Relaxed structures: Bi8Te3

A uniaxial stress strained Bi8Te3 along [0001]. Positive strain is tensile. The atoms and the rest of the lattice relaxed, so that the only stress is the imposed one.

Bi8Te3 (R-3m), relaxed in r2SCAN+D3(BJ) (VASP):
{"group": "R-3m", "cell": {"a": 4.48, "c": 66.595}, "sites": [["Bi", "6c", 0, 0, 0.0928], ["Bi", "6c", 0, 0, 0.1788], ["Bi", "6c", 0, 0, 0.3631], ["Bi", "6c", 0, 0, 0.4505], ["Te", "3a", 0, 0, 0], ["Te", "6c", 0, 0, 0.2784]]}

Bi8Te3 (R-3m), relaxed in rev-vdW-DF2 (VASP):
{"group": "R-3m", "cell": {"a": 4.519, "c": 65.812}, "sites": [["Bi", "6c", 0, 0, 0.0924], ["Bi", "6c", 0, 0, 0.1791], ["Bi", "6c", 0, 0, 0.3634], ["Bi", "6c", 0, 0, 0.4507], ["Te", "3a", 0, 0, 0], ["Te", "6c", 0, 0, 0.2776]]}

Bi8Te3 (R-3m), relaxed in SCAN+rVV10 (VASP):
{"group": "R-3m", "cell": {"a": 4.485, "c": 64.572}, "sites": [["Bi", "6c", 0, 0, 0.0929], ["Bi", "6c", 0, 0, 0.1792], ["Bi", "6c", 0, 0, 0.3638], ["Bi", "6c", 0, 0, 0.4514], ["Te", "3a", 0, 0, 0], ["Te", "6c", 0, 0, 0.2767]]}

Bi8Te3 (R-3m), -1% uniaxial strain along [0001], relaxed in r2SCAN+D3(BJ) (VASP):
{"group": "R-3m", "cell": {"a": 4.491, "c": 65.936}, "sites": [["Bi", "6c", 0, 0, 0.0927], ["Bi", "6c", 0, 0, 0.1789], ["Bi", "6c", 0, 0, 0.3632], ["Bi", "6c", 0, 0, 0.4505], ["Te", "3a", 0, 0, 0], ["Te", "6c", 0, 0, 0.2782]]}

Bi8Te3 (R-3m), -1% uniaxial strain along [0001], relaxed in rev-vdW-DF2 (VASP):
{"group": "R-3m", "cell": {"a": 4.532, "c": 65.155}, "sites": [["Bi", "6c", 0, 0, 0.0924], ["Bi", "6c", 0, 0, 0.1792], ["Bi", "6c", 0, 0, 0.3635], ["Bi", "6c", 0, 0, 0.4508], ["Te", "3a", 0, 0, 0], ["Te", "6c", 0, 0, 0.2774]]}

Bi8Te3 (R-3m), -1% uniaxial strain along [0001], relaxed in SCAN+rVV10 (VASP):
{"group": "R-3m", "cell": {"a": 4.497, "c": 63.932}, "sites": [["Bi", "6c", 0, 0, 0.0928], ["Bi", "6c", 0, 0, 0.1793], ["Bi", "6c", 0, 0, 0.3638], ["Bi", "6c", 0, 0, 0.4514], ["Te", "3a", 0, 0, 0], ["Te", "6c", 0, 0, 0.2766]]}

Bi8Te3 (R-3m), -2% uniaxial strain along [0001], relaxed in r2SCAN+D3(BJ) (VASP):
{"group": "R-3m", "cell": {"a": 4.503, "c": 65.27}, "sites": [["Bi", "6c", 0, 0, 0.0927], ["Bi", "6c", 0, 0, 0.179], ["Bi", "6c", 0, 0, 0.3633], ["Bi", "6c", 0, 0, 0.4507], ["Te", "3a", 0, 0, 0], ["Te", "6c", 0, 0, 0.278]]}

Bi8Te3 (R-3m), -2% uniaxial strain along [0001], relaxed in rev-vdW-DF2 (VASP):
{"group": "R-3m", "cell": {"a": 4.545, "c": 64.497}, "sites": [["Bi", "6c", 0, 0, 0.0923], ["Bi", "6c", 0, 0, 0.1793], ["Bi", "6c", 0, 0, 0.3635], ["Bi", "6c", 0, 0, 0.4509], ["Te", "3a", 0, 0, 0], ["Te", "6c", 0, 0, 0.2773]]}

Bi8Te3 (R-3m), -2% uniaxial strain along [0001], relaxed in SCAN+rVV10 (VASP):
{"group": "R-3m", "cell": {"a": 4.51, "c": 63.287}, "sites": [["Bi", "6c", 0, 0, 0.0926], ["Bi", "6c", 0, 0, 0.1794], ["Bi", "6c", 0, 0, 0.3638], ["Bi", "6c", 0, 0, 0.4513], ["Te", "3a", 0, 0, 0], ["Te", "6c", 0, 0, 0.2765]]}

Bi8Te3 (R-3m), -3% uniaxial strain along [0001], relaxed in r2SCAN+D3(BJ) (VASP):
{"group": "R-3m", "cell": {"a": 4.516, "c": 64.604}, "sites": [["Bi", "6c", 0, 0, 0.0926], ["Bi", "6c", 0, 0, 0.179], ["Bi", "6c", 0, 0, 0.3634], ["Bi", "6c", 0, 0, 0.4507], ["Te", "3a", 0, 0, 0], ["Te", "6c", 0, 0, 0.2778]]}

Bi8Te3 (R-3m), -3% uniaxial strain along [0001], relaxed in rev-vdW-DF2 (VASP):
{"group": "R-3m", "cell": {"a": 4.559, "c": 63.839}, "sites": [["Bi", "6c", 0, 0, 0.0923], ["Bi", "6c", 0, 0, 0.1793], ["Bi", "6c", 0, 0, 0.3636], ["Bi", "6c", 0, 0, 0.451], ["Te", "3a", 0, 0, 0], ["Te", "6c", 0, 0, 0.2772]]}

Bi8Te3 (R-3m), -3% uniaxial strain along [0001], relaxed in SCAN+rVV10 (VASP):
{"group": "R-3m", "cell": {"a": 4.524, "c": 62.641}, "sites": [["Bi", "6c", 0, 0, 0.0925], ["Bi", "6c", 0, 0, 0.1794], ["Bi", "6c", 0, 0, 0.3638], ["Bi", "6c", 0, 0, 0.4513], ["Te", "3a", 0, 0, 0], ["Te", "6c", 0, 0, 0.2765]]}

Bi8Te3 (R-3m), -3% uniaxial strain along [0001], other dimensions held, relaxed in r2SCAN+D3(BJ) (VASP):
{"group": "R-3m", "cell": {"a": 4.48, "c": 64.604}, "sites": [["Bi", "6c", 0, 0, 0.0926], ["Bi", "6c", 0, 0, 0.1791], ["Bi", "6c", 0, 0, 0.3635], ["Bi", "6c", 0, 0, 0.4509], ["Te", "3a", 0, 0, 0], ["Te", "6c", 0, 0, 0.2775]]}

Bi8Te3 (R-3m), -3% uniaxial strain along [0001], other dimensions held, relaxed in rev-vdW-DF2 (VASP):
{"group": "R-3m", "cell": {"a": 4.519, "c": 63.839}, "sites": [["Bi", "6c", 0, 0, 0.0923], ["Bi", "6c", 0, 0, 0.1794], ["Bi", "6c", 0, 0, 0.3636], ["Bi", "6c", 0, 0, 0.4512], ["Te", "3a", 0, 0, 0], ["Te", "6c", 0, 0, 0.2769]]}

Bi8Te3 (R-3m), -3% uniaxial strain along [0001], other dimensions held, relaxed in SCAN+rVV10 (VASP):
{"group": "R-3m", "cell": {"a": 4.485, "c": 62.641}, "sites": [["Bi", "6c", 0, 0, 0.0924], ["Bi", "6c", 0, 0, 0.1795], ["Bi", "6c", 0, 0, 0.3639], ["Bi", "6c", 0, 0, 0.4515], ["Te", "3a", 0, 0, 0], ["Te", "6c", 0, 0, 0.2762]]}
